Relaxed structures: ScAsO3

In ScAsO3, one As atom in 7 was replaced by Si, Ge or Sn. All runs used one cell of 35 atoms, in which the atoms and the lattice relaxed.

Si substituting for As in ScAsO3 (R3m), 1 in 7, spin-polarized, relaxed in r2SCAN (VASP):
{"group": "R3", "cell": {"a": 15.225, "c": 7.663}, "sites": [["As", "9b", 0.048, 0.8092, 0.0279], ["As", "9b", 0.142, 0.4273, 0.3626], ["O", "9b", 0.0102, 0.5134, 0.5577], ["O", "9b", 0.0112, 0.4027, 0.8913], ["O", "9b", 0.0271, 0.8938, 0.8887], ["O", "9b", 0.0576, 0.2124, 0.5586], ["O", "9b", 0.0739, 0.7032, 0.557], ["O", "9b", 0.1047, 0.0211, 0.2258], ["O", "9b", 0.2009, 0.7522, 0.2253], ["Sc", "3a", 0, 0, 0.988], ["Sc", "9b", 0.0478, 0.8098, 0.6656], ["Sc", "9b", 0.144, 0.4298, 0.0011], ["Si", "3a", 0, 0, 0.3288]]}

Si substituting for As in ScAsO3 (R3m), 1 in 7, spin-polarized, relaxed in PBEsol (VASP):
{"group": "R3", "cell": {"a": 15.175, "c": 7.599}, "sites": [["As", "9b", 0.0479, 0.809, 0.0311], ["As", "9b", 0.1417, 0.4269, 0.3656], ["O", "9b", 0.0096, 0.5129, 0.5565], ["O", "9b", 0.0121, 0.4029, 0.8898], ["O", "9b", 0.027, 0.8942, 0.8878], ["O", "9b", 0.0582, 0.213, 0.5575], ["O", "9b", 0.0738, 0.7038, 0.5559], ["O", "9b", 0.1052, 0.0214, 0.2248], ["O", "9b", 0.2003, 0.7518, 0.2244], ["Sc", "3a", 0, 0, 0.9884], ["Sc", "9b", 0.0478, 0.8099, 0.6657], ["Sc", "9b", 0.1441, 0.4297, 0.0013], ["Si", "3a", 0, 0, 0.3316]]}

Ge substituting for As in ScAsO3 (R3m), 1 in 7, spin-polarized, relaxed in r2SCAN (VASP):
{"group": "R3", "cell": {"a": 15.248, "c": 7.648}, "sites": [["As", "9b", 0.0473, 0.237, 0.3045], ["As", "9b", 0.1435, 0.7142, 0.6384], ["Ge", "3a", 0, 0, 0.6502], ["O", "9b", 0.0214, 0.1084, 0.7802], ["O", "9b", 0.0365, 0.7409, 0.1094], ["O", "9b", 0.0679, 0.3424, 0.4414], ["O", "9b", 0.0846, 0.8684, 0.443], ["O", "9b", 0.1323, 0.1063, 0.1112], ["O", "9b", 0.1649, 0.8197, 0.7759], ["O", "9b", 0.1809, 0.4564, 0.1095], ["Sc", "3a", 0, 0, 0.0041], ["Sc", "9b", 0.0475, 0.2387, 0.6673], ["Sc", "9b", 0.1424, 0.7142, 0.0007]]}

Ge substituting for As in ScAsO3 (R3m), 1 in 7, spin-polarized, relaxed in PBEsol (VASP):
{"group": "R3", "cell": {"a": 15.196, "c": 7.586}, "sites": [["As", "9b", 0.0475, 0.8102, 0.0314], ["As", "9b", 0.1435, 0.4295, 0.3652], ["Ge", "3a", 0, 0, 0.3527], ["O", "9b", 0.0098, 0.4013, 0.8909], ["O", "9b", 0.0114, 0.5131, 0.5564], ["O", "9b", 0.0258, 0.8941, 0.8877], ["O", "9b", 0.0583, 0.2105, 0.5561], ["O", "9b", 0.0741, 0.7036, 0.5563], ["O", "9b", 0.1086, 0.0216, 0.2188], ["O", "9b", 0.201, 0.7509, 0.2226], ["Sc", "3a", 0, 0, 0.996], ["Sc", "9b", 0.0475, 0.8092, 0.666], ["Sc", "9b", 0.1423, 0.4281, 0.9996]]}

Sn substituting for As in ScAsO3 (R3m), 1 in 7, spin-polarized, relaxed in r2SCAN (VASP):
{"group": "R3", "cell": {"a": 15.271, "c": 7.619}, "sites": [["As", "9b", 0.0474, 0.812, 0.0287], ["As", "9b", 0.1457, 0.4327, 0.3602], ["O", "9b", 0.0057, 0.3993, 0.891], ["O", "9b", 0.0139, 0.5139, 0.556], ["O", "9b", 0.0248, 0.8939, 0.8891], ["O", "9b", 0.0581, 0.2066, 0.554], ["O", "9b", 0.0747, 0.703, 0.5576], ["O", "9b", 0.1113, 0.0213, 0.2173], ["O", "9b", 0.2029, 0.7494, 0.2201], ["Sc", "3a", 0, 0, 0.0088], ["Sc", "9b", 0.0473, 0.8079, 0.6666], ["Sc", "9b", 0.1404, 0.4267, 0.9936], ["Sn", "3a", 0, 0, 0.3902]]}

Sn substituting for As in ScAsO3 (R3m), 1 in 7, spin-polarized, relaxed in PBEsol (VASP):
{"group": "R3", "cell": {"a": 15.212, "c": 7.554}, "sites": [["As", "9b", 0.0478, 0.8127, 0.0318], ["As", "9b", 0.1461, 0.4333, 0.3637], ["O", "9b", 0.006, 0.3992, 0.8909], ["O", "9b", 0.0136, 0.5129, 0.555], ["O", "9b", 0.0249, 0.8945, 0.8873], ["O", "9b", 0.0587, 0.2064, 0.5526], ["O", "9b", 0.0746, 0.7031, 0.5568], ["O", "9b", 0.1114, 0.0209, 0.2155], ["O", "9b", 0.2025, 0.7488, 0.2188], ["Sc", "3a", 0, 0, 0.0086], ["Sc", "9b", 0.0473, 0.8077, 0.6667], ["Sc", "9b", 0.1404, 0.427, 0.9941], ["Sn", "3a", 0, 0, 0.3935]]}
